Relaxed surfaces of In4Se3S2 (C2/m)

Miller indices refer to the conventional cell with roughly a = 13.6 Å, b = 4.0 Å, c = 10.0 Å, beta = 121.3°. A slab's termination, or an adsorbate's site, needn't be the most stable one. Unless it was free, the lattice is the bulk crystal's, which may come from another functional.

A (201) slab (8 In, 4 S and 6 Se atoms), relaxed in RPBE:
18
Lattice="4.017 0 0 2.0085 14.8713 0 0 0 21.4209" pbc="T T F"
S 2.009 11.255 7.061
Se 2.009 7.593 7.679
In 4.017 9.676 7.77
Se 2.009 3.64 8.39
In 4.017 5.769 8.504
In 4.017 1.877 9.26
Se 4.017 14.513 9.306
In 2.009 12.406 9.376
S 4.017 10.859 10.202
S 4.017 5.85 11.219
In 2.009 4.303 12.044
Se 4.017 2.197 12.115
In 4.017 14.832 12.161
In 4.017 10.94 12.917
Se 2.009 13.069 13.031
In 4.017 7.033 13.65
Se 2.009 9.116 13.742
S 2.009 5.454 14.36

A (201) slab with CO added as an adsorbate (1 C, 16 In, 1 O, 8 S and 12 Se atoms), relaxed in RPBE with the first 18 atoms held:
38
Lattice="8.034 0 0 2.0085 14.8713 0 0 0 21.4209" pbc="T T F"
S 2.009 11.255 5.811
S 6.026 11.255 5.811
Se 2.009 7.593 6.429
Se 6.026 7.593 6.429
In 4.017 9.676 6.52
In 8.034 9.676 6.52
Se 2.009 3.64 7.14
Se 6.026 3.64 7.14
In 4.017 5.769 7.254
In 8.034 5.769 7.254
In 4.017 1.877 8.01
In 8.034 1.877 8.01
In 2.009 12.406 8.126
In 6.026 12.406 8.126
Se 4.017 14.513 8.056
Se 8.034 14.513 8.056
S 4.017 10.859 8.952
S 8.034 10.859 8.952
S 4.018 5.834 9.966
S 8.034 5.834 9.966
In 2.011 4.289 10.793
In 6.028 4.288 10.797
Se 4.023 2.163 10.853
Se 8.041 2.163 10.855
In 4.019 14.818 10.898
In 8.037 14.82 10.901
In 4.018 10.923 11.661
In 8.035 10.923 11.662
Se 2.012 13.056 11.777
Se 6.028 13.057 11.779
In 4.021 7.02 12.399
In 8.037 7.019 12.4
Se 2.006 9.101 12.487
Se 6.022 9.103 12.487
S 2.015 5.437 13.108
S 6.032 5.439 13.111
O 3.543 1.841 15.386
C 2.646 2.075 16.05

A (201) slab with CO added as an adsorbate (1 C, 16 In, 1 O, 8 S and 12 Se atoms), relaxed in RPBE with the first 18 atoms held:
38
Lattice="8.034 0 0 2.0085 14.8713 0 0 0 21.4209" pbc="T T F"
S 2.009 11.255 5.811
S 6.026 11.255 5.811
Se 2.009 7.593 6.429
Se 6.026 7.593 6.429
In 4.017 9.676 6.52
In 8.034 9.676 6.52
Se 2.009 3.64 7.14
Se 6.026 3.64 7.14
In 4.017 5.769 7.254
In 8.034 5.769 7.254
In 4.017 1.877 8.01
In 8.034 1.877 8.01
In 2.009 12.406 8.126
In 6.026 12.406 8.126
Se 4.017 14.513 8.056
Se 8.034 14.513 8.056
S 4.017 10.859 8.952
S 8.034 10.859 8.952
S 4.017 5.838 9.968
S 8.035 5.833 9.963
In 2.014 4.29 10.791
In 6.025 4.29 10.79
Se 4.026 2.163 10.855
Se 8.037 2.164 10.854
In 4.019 14.82 10.901
In 8.038 14.818 10.896
In 4.018 10.92 11.661
In 8.035 10.924 11.658
Se 2.008 13.056 11.779
Se 6.033 13.056 11.778
In 4.021 7.016 12.422
In 8.038 7.021 12.393
Se 2.001 9.102 12.486
Se 6.028 9.102 12.486
S 2.011 5.435 13.108
S 6.036 5.434 13.108
C 4.004 7.454 16.488
O 3.985 7.497 17.626

A (201) slab with CO2H added as an adsorbate (1 C, 1 H, 16 In, 2 O, 8 S and 12 Se atoms), relaxed in RPBE with the first 18 atoms held:
40
Lattice="8.034 0 0 2.0085 14.8713 0 0 0 21.4209" pbc="T T F"
S 2.009 11.255 5.811
S 6.026 11.255 5.811
Se 2.009 7.593 6.429
Se 6.026 7.593 6.429
In 4.017 9.676 6.52
In 8.034 9.676 6.52
Se 2.009 3.64 7.14
Se 6.026 3.64 7.14
In 4.017 5.769 7.254
In 8.034 5.769 7.254
In 4.017 1.877 8.01
In 8.034 1.877 8.01
In 2.009 12.406 8.126
In 6.026 12.406 8.126
Se 4.017 14.513 8.056
Se 8.034 14.513 8.056
S 4.017 10.859 8.952
S 8.034 10.859 8.952
S 4.025 5.866 9.963
S 8.039 5.878 10.001
In 2.007 4.205 10.547
Se 4.024 2.16 10.849
In 6.038 4.278 10.77
Se 8.034 2.16 10.853
In 4.024 14.839 10.909
In 8.03 14.846 10.915
In 3.98 10.985 11.659
In 8.06 10.986 11.684
Se 2.03 13.062 11.8
Se 6.005 13.068 11.779
In 4.142 7.135 12.318
In 7.899 7.18 12.395
Se 2.067 9.01 12.47
Se 5.983 9.21 12.552
S 2.112 5.337 13.073
S 5.976 5.426 13.105
C 2.29 3.975 14.339
H 4.184 4.387 14.355
O 1.344 3.321 14.687
O 3.534 3.81 14.822

A (201) slab (16 In, 8 S and 12 Se atoms), relaxed in RPBE with the first 18 atoms held:
36
Lattice="8.034 0 0 2.0085 14.8713 0 0 0 21.4209" pbc="T T F"
S 2.009 11.255 5.811
S 6.026 11.255 5.811
Se 2.009 7.593 6.429
Se 6.026 7.593 6.429
In 4.017 9.676 6.52
In 8.034 9.676 6.52
Se 2.009 3.64 7.14
Se 6.026 3.64 7.14
In 4.017 5.769 7.254
In 8.034 5.769 7.254
In 4.017 1.877 8.01
In 8.034 1.877 8.01
In 2.009 12.406 8.126
In 6.026 12.406 8.126
Se 4.017 14.513 8.056
Se 8.034 14.513 8.056
S 4.017 10.859 8.952
S 8.034 10.859 8.952
S 4.018 5.83 9.966
S 8.035 5.836 9.963
In 2.008 4.286 10.796
In 6.031 4.29 10.789
Se 4.013 2.163 10.859
Se 8.045 2.159 10.86
In 4.024 14.82 10.892
In 8.033 14.821 10.905
In 4.014 10.925 11.656
In 8.041 10.923 11.67
Se 2.024 13.063 11.778
Se 6.016 13.055 11.775
In 4.024 7.017 12.401
In 8.033 7.023 12.405
Se 2.019 9.101 12.485
Se 6.013 9.099 12.481
S 2.013 5.446 13.106
S 6.032 5.432 13.108

A (100) slab (8 In, 4 S and 6 Se atoms), relaxed in RPBE with the first 7 atoms held:
18
Lattice="4.017 0 0 0 10.1258 0 0 0 24.9712" pbc="T T F"
In 2.009 4.84 10.616
Se 2.009 10.06 10.784
S 0 3.512 11.701
In 0 8.363 11.886
Se 2.009 6.607 13.085
In 0 4.851 14.284
S 0 9.702 14.469
Se 0 10.035 7.299
S 2.009 3.27 8.5
In 2.009 8.654 8.497
In 0 1.877 9.304
Se 0 6.736 9.484
Se 2.009 3.289 15.673
In 2.009 8.456 15.704
In 0 1.308 16.411
Se 0 6.706 16.654
S 2.009 0.126 17.626
In 2.009 5.055 18.193

A (100) slab (8 In, 4 S and 6 Se atoms), relaxed in RPBE with the first 11 atoms held:
18
Lattice="4.017 0 0 0 10.1258 0 0 0 24.9712" pbc="T T F"
Se 0 10.035 6.049
S 2.009 3.27 7.25
In 2.009 8.654 7.247
In 0 1.877 8.054
Se 0 6.736 8.234
In 2.009 4.84 9.366
Se 2.009 10.06 9.534
S 0 3.512 10.451
In 0 8.363 10.636
Se 2.009 6.607 11.835
In 0 4.851 13.034
S 0 9.66 13.086
In 2.009 8.395 14.326
Se 2.009 3.258 14.367
In 0 1.264 15.054
Se 0 6.688 15.37
S 2.009 0.058 16.246
In 2.009 5.038 16.904

A (100) slab with CO added as an adsorbate (1 C, 16 In, 1 O, 8 S and 12 Se atoms), relaxed in RPBE with the first 26 atoms held:
38
Lattice="8.034 0 0 0 10.1258 0 0 0 24.9712" pbc="T T F"
In 2.009 5.055 5.528
In 6.026 5.055 5.528
S 2.009 0.126 6.096
S 6.026 0.126 6.096
Se 0 6.706 7.067
Se 4.017 6.706 7.067
In 0 1.308 7.311
In 4.017 1.308 7.311
Se 2.009 3.289 8.048
Se 6.026 3.289 8.048
In 2.009 8.456 8.017
In 6.026 8.456 8.017
S 0 9.702 9.252
S 4.017 9.702 9.252
In 0 4.851 9.437
In 4.017 4.851 9.437
Se 2.009 6.607 10.636
Se 6.026 6.607 10.636
In 0 8.363 11.835
In 4.017 8.363 11.835
S 0 3.512 12.02
S 4.017 3.512 12.02
Se 2.009 10.06 12.937
Se 6.026 10.06 12.937
In 2.009 4.84 13.105
In 6.026 4.84 13.105
Se 0.003 6.736 14.229
Se 4.021 6.736 14.23
In 0 1.872 14.415
In 4.016 1.873 14.417
S 2.008 3.267 15.22
S 6.025 3.265 15.22
In 2.007 8.65 15.222
In 6.024 8.647 15.229
Se 4.015 10.036 16.418
Se 8.032 10.036 16.417
C 6.114 6.258 18.503
O 6.212 5.546 19.387

A (100) slab with CO added as an adsorbate (1 C, 16 In, 1 O, 8 S and 12 Se atoms), relaxed in RPBE with the first 22 atoms held:
38
Lattice="8.034 0 0 0 10.1258 0 0 0 24.9712" pbc="T T F"
Se 0 10.035 6.049
Se 4.017 10.035 6.049
S 2.009 3.27 7.25
S 6.026 3.27 7.25
In 2.009 8.654 7.247
In 6.026 8.654 7.247
In 0 1.877 8.054
In 4.017 1.877 8.054
Se 0 6.736 8.234
Se 4.017 6.736 8.234
In 2.009 4.84 9.366
In 6.026 4.84 9.366
Se 2.009 10.06 9.534
Se 6.026 10.06 9.534
S 0 3.512 10.451
S 4.017 3.512 10.451
In 0 8.363 10.636
In 4.017 8.363 10.636
Se 2.009 6.607 11.835
Se 6.026 6.607 11.835
In 0 4.851 13.034
In 4.017 4.851 13.034
S 0 9.653 13.08
S 4.017 9.655 13.079
In 2.009 8.377 14.311
In 6.025 8.377 14.311
Se 2.008 3.249 14.374
Se 6.026 3.249 14.374
In 4.017 1.253 15.05
In 0 1.253 15.051
Se 0 6.67 15.367
Se 4.017 6.675 15.361
S 2.009 0.042 16.238
S 6.025 0.042 16.238
In 2.012 5.015 16.907
In 6.022 5.015 16.907
C 0 1.508 19.744
O 0 0.615 20.453

A (100) slab (16 In, 8 S and 12 Se atoms), relaxed in RPBE with the first 26 atoms held:
36
Lattice="8.034 0 0 0 10.1258 0 0 0 24.9712" pbc="T T F"
In 2.009 5.055 5.528
In 6.026 5.055 5.528
S 2.009 0.126 6.096
S 6.026 0.126 6.096
Se 0 6.706 7.067
Se 4.017 6.706 7.067
In 0 1.308 7.311
In 4.017 1.308 7.311
Se 2.009 3.289 8.048
Se 6.026 3.289 8.048
In 2.009 8.456 8.017
In 6.026 8.456 8.017
S 0 9.702 9.252
S 4.017 9.702 9.252
In 0 4.851 9.437
In 4.017 4.851 9.437
Se 2.009 6.607 10.636
Se 6.026 6.607 10.636
In 0 8.363 11.835
In 4.017 8.363 11.835
S 0 3.512 12.02
S 4.017 3.512 12.02
Se 2.009 10.06 12.937
Se 6.026 10.06 12.937
In 2.009 4.84 13.105
In 6.026 4.84 13.105
Se 4.011 6.737 14.23
Se 8.03 6.736 14.23
In 0.001 1.873 14.414
In 4.018 1.873 14.417
S 2.009 3.266 15.221
S 6.027 3.266 15.221
In 2.01 8.648 15.23
In 6.027 8.65 15.222
Se 0.001 10.037 16.417
Se 4.019 10.036 16.418

A (100) slab with CO2H added as an adsorbate (1 C, 1 H, 16 In, 2 O, 8 S and 12 Se atoms), relaxed in RPBE with the first 26 atoms held:
40
Lattice="8.034 0 0 0 10.1258 0 0 0 24.9712" pbc="T T F"
In 2.009 5.055 5.528
In 6.026 5.055 5.528
S 2.009 0.126 6.096
S 6.026 0.126 6.096
Se 0 6.706 7.067
Se 4.017 6.706 7.067
In 0 1.308 7.311
In 4.017 1.308 7.311
Se 2.009 3.289 8.048
Se 6.026 3.289 8.048
In 2.009 8.456 8.017
In 6.026 8.456 8.017
S 0 9.702 9.252
S 4.017 9.702 9.252
In 0 4.851 9.437
In 4.017 4.851 9.437
Se 2.009 6.607 10.636
Se 6.026 6.607 10.636
In 0 8.363 11.835
In 4.017 8.363 11.835
S 0 3.512 12.02
S 4.017 3.512 12.02
Se 2.009 10.06 12.937
Se 6.026 10.06 12.937
In 2.009 4.84 13.105
In 6.026 4.84 13.105
Se 4.086 6.711 14.117
Se 7.884 6.725 14.088
In 4.05 1.972 14.411
In 8.026 1.997 14.416
S 2.026 3.346 15.216
S 6.025 3.392 15.226
In 6.096 8.731 15.223
In 2.03 8.79 15.462
Se 4.136 0.08 16.382
Se 7.987 0.147 16.372
H 3.31 6.239 16.532
C 1.733 7.16 17.085
O 2.674 6.206 17.279
O 0.774 7.268 17.811

A (100) slab with CO2H added as an adsorbate (1 C, 1 H, 16 In, 2 O, 8 S and 12 Se atoms), relaxed in RPBE with the first 22 atoms held:
40
Lattice="8.034 0 0 0 10.1258 0 0 0 24.9712" pbc="T T F"
Se 0 10.035 6.049
Se 4.017 10.035 6.049
S 2.009 3.27 7.25
S 6.026 3.27 7.25
In 2.009 8.654 7.247
In 6.026 8.654 7.247
In 0 1.877 8.054
In 4.017 1.877 8.054
Se 0 6.736 8.234
Se 4.017 6.736 8.234
In 2.009 4.84 9.366
In 6.026 4.84 9.366
Se 2.009 10.06 9.534
Se 6.026 10.06 9.534
S 0 3.512 10.451
S 4.017 3.512 10.451
In 0 8.363 10.636
In 4.017 8.363 10.636
Se 2.009 6.607 11.835
Se 6.026 6.607 11.835
In 0 4.851 13.034
In 4.017 4.851 13.034
S 0.06 9.691 13.118
S 3.958 9.698 13.114
In 6.024 8.412 14.12
Se 2.011 3.14 14.289
In 2.01 8.399 14.404
Se 6.035 3.193 14.65
In 4.092 1.202 15.181
In 7.956 1.199 15.185
Se 0.051 6.647 15.544
Se 3.937 6.675 15.552
In 2.012 4.99 16.234
S 2.004 0.079 16.33
S 6.022 9.929 16.271
In 6.052 5.112 17.24
C 1.71 4.068 18.28
O 0.622 3.904 18.804
O 2.877 3.669 18.875
H 2.638 3.245 19.731

A (100) slab (16 In, 8 S and 12 Se atoms), relaxed in RPBE with the first 22 atoms held:
36
Lattice="8.034 0 0 0 10.1258 0 0 0 24.9712" pbc="T T F"
Se 0 10.035 6.049
Se 4.017 10.035 6.049
S 2.009 3.27 7.25
S 6.026 3.27 7.25
In 2.009 8.654 7.247
In 6.026 8.654 7.247
In 0 1.877 8.054
In 4.017 1.877 8.054
Se 0 6.736 8.234
Se 4.017 6.736 8.234
In 2.009 4.84 9.366
In 6.026 4.84 9.366
Se 2.009 10.06 9.534
Se 6.026 10.06 9.534
S 0 3.512 10.451
S 4.017 3.512 10.451
In 0 8.363 10.636
In 4.017 8.363 10.636
Se 2.009 6.607 11.835
Se 6.026 6.607 11.835
In 0 4.851 13.034
In 4.017 4.851 13.034
S 0 9.658 13.08
S 4.017 9.656 13.079
In 2.009 8.38 14.307
In 6.025 8.379 14.312
Se 2.009 3.247 14.375
Se 6.026 3.248 14.371
In 4.016 1.25 15.055
In 0 1.25 15.058
Se 0 6.672 15.363
Se 4.016 6.672 15.363
S 2.009 0.037 16.241
S 6.025 0.041 16.241
In 2.009 5.016 16.899
In 6.025 5.015 16.901
